Relaxed structures from a DFT study of SiH adsorbed on Ru(10-11)

They can include metastable forms and reference structures, such as a clean host or a free molecule. Learned potentials proposed many of the starting structures, and made any amorphous part.

A slab (HRu56Si), relaxed in rev-vdW-DF2 with the first 28 atoms held:
58
Lattice="9.7555 0 0 -4.8777 9.4871 0 0 0 22.5" pbc="T T F"
Ru 3.493 0 6
Ru 8.371 1.355 6
Ru 3.493 2.711 6
Ru -1.385 4.066 6
Ru 3.493 5.421 6
Ru -1.385 6.777 6
Ru 3.493 8.132 6
Ru 0.866 0 6.343
Ru 5.743 1.355 6.343
Ru 0.866 2.711 6.343
Ru 5.744 4.066 6.343
Ru 0.866 5.421 6.343
Ru 5.744 6.777 6.343
Ru 0.866 8.132 6.343
Ru 7.241 0 8.058
Ru 2.363 1.355 8.058
Ru 7.241 2.711 8.058
Ru 2.363 4.066 8.058
Ru -2.515 5.421 8.058
Ru 2.363 6.777 8.058
Ru -2.515 8.132 8.058
Ru 4.614 0 8.401
Ru -0.264 1.355 8.401
Ru 4.614 2.711 8.401
Ru -0.264 4.066 8.401
Ru 4.614 5.421 8.401
Ru -0.264 6.777 8.401
Ru 4.614 8.132 8.401
Ru 6.097 1.369 10.13
Ru 6.097 4.066 10.131
Ru 1.232 5.438 10.128
Ru -3.643 9.485 10.127
Ru 1.227 2.717 10.168
Ru 6.095 6.781 10.153
Ru 1.218 8.143 10.152
Ru 8.354 0.021 10.496
Ru 3.471 1.361 10.478
Ru 8.352 2.716 10.502
Ru 3.471 4.073 10.479
Ru -1.403 5.41 10.499
Ru 3.472 6.793 10.481
Ru -1.404 8.127 10.483
Ru 4.997 0.009 12.14
Ru 5.014 2.717 12.138
Ru 4.995 5.426 12.14
Ru 0.13 6.792 12.141
Ru 5.008 8.13 12.142
Ru 0.157 1.352 12.182
Ru 0.158 4.08 12.183
Ru 2.342 -0.001 12.424
Ru 2.385 2.716 12.439
Ru 2.341 5.436 12.423
Ru -2.541 6.787 12.426
Ru 2.337 8.131 12.427
Ru 7.191 1.299 12.483
Ru 7.188 4.135 12.482
Si -1.061 2.714 13.79
H -0.969 2.713 15.292

A slab (HRu56Si), relaxed in rev-vdW-DF2 with the first 28 atoms held:
58
Lattice="9.7555 0 0 -4.8777 9.4871 0 0 0 22.5" pbc="T T F"
Ru 3.493 0 6
Ru 8.371 1.355 6
Ru 3.493 2.711 6
Ru -1.385 4.066 6
Ru 3.493 5.421 6
Ru -1.385 6.777 6
Ru 3.493 8.132 6
Ru 0.866 0 6.343
Ru 5.743 1.355 6.343
Ru 0.866 2.711 6.343
Ru 5.744 4.066 6.343
Ru 0.866 5.421 6.343
Ru 5.744 6.777 6.343
Ru 0.866 8.132 6.343
Ru 7.241 0 8.058
Ru 2.363 1.355 8.058
Ru 7.241 2.711 8.058
Ru 2.363 4.066 8.058
Ru -2.515 5.421 8.058
Ru 2.363 6.777 8.058
Ru -2.515 8.132 8.058
Ru 4.614 0 8.401
Ru -0.264 1.355 8.401
Ru 4.614 2.711 8.401
Ru -0.264 4.066 8.401
Ru 4.614 5.421 8.401
Ru -0.264 6.777 8.401
Ru 4.614 8.132 8.401
Ru 1.229 0.007 10.149
Ru 6.105 1.373 10.145
Ru 1.228 5.42 10.145
Ru 6.107 6.785 10.148
Ru 1.217 2.716 10.157
Ru 6.096 4.074 10.156
Ru 1.235 8.139 10.179
Ru 8.352 0.014 10.475
Ru 3.467 1.369 10.476
Ru 8.353 2.712 10.503
Ru 3.476 4.074 10.503
Ru -1.409 5.418 10.48
Ru 3.477 6.771 10.47
Ru -1.385 8.136 10.479
Ru 5.012 8.135 12.134
Ru 4.968 0.027 12.155
Ru 0.125 1.355 12.153
Ru 5.015 2.73 12.152
Ru 0.138 4.062 12.153
Ru 5.003 5.431 12.153
Ru 0.093 6.767 12.161
Ru 2.324 0.005 12.431
Ru 7.226 1.392 12.432
Ru 2.343 2.704 12.432
Ru 7.221 4.082 12.432
Ru 2.35 5.399 12.43
Ru -2.553 6.781 12.434
Ru 2.437 8.136 12.476
Si 0.633 8.152 14.018
H 0.463 8.149 15.51
